Relaxed surfaces of CrAlB2O6 (R-3)

Miller indices refer to the conventional cell with roughly a = 4.5 Å, c = 14.0 Å. A slab's termination, or an adsorbate's site, needn't be the most stable one. Unless it was free, the lattice is the bulk crystal's, which may come from another functional.

A (10-14) slab (4 Al, 8 B, 4 Cr and 24 O atoms, net moment 12 μB), relaxed in r2SCAN+U:
40
Lattice="4.5249 0 0 0 7.0127 0 0 0 23.7869" pbc="T T F"
O 0.86 2.6 7.237
O 3.841 6.077 7.187
B 4.516 0.01 7.86
O 1.393 0.071 7.857
O 3.22 3.433 7.871
B 0.093 3.452 7.929
Cr 2.346 5.268 8.031
Al 2.212 1.797 8.11
O 3.805 0.926 8.671
O 0.687 4.377 8.811
O 1.617 2.025 9.836
O 2.994 5.541 9.84
Cr 4.504 1.159 10.565
B 2.272 2.953 10.612
O 3.645 2.98 10.591
Al 0.025 4.669 10.554
O 0.887 6.381 10.563
B 2.258 6.413 10.621
O 2.91 0.291 11.433
O 1.553 3.839 11.37
O 0.709 1.427 12.417
O 3.877 4.975 12.354
Al 2.237 0.597 13.233
O 3.143 2.286 13.196
B 4.515 2.313 13.175
Cr 2.283 4.108 13.221
B 0.005 5.866 13.165
O 1.376 5.898 13.224
O 3.794 6.738 13.947
O 0.646 3.242 13.951
O 1.575 0.89 14.976
O 2.982 4.34 15.116
Al 0.051 3.47 15.677
Cr 4.442 7.011 15.756
B 2.169 1.815 15.858
O 3.568 1.833 15.916
O 0.87 5.195 15.93
B 2.271 5.256 15.927
O 1.402 2.666 16.55
O 2.946 6.203 16.599
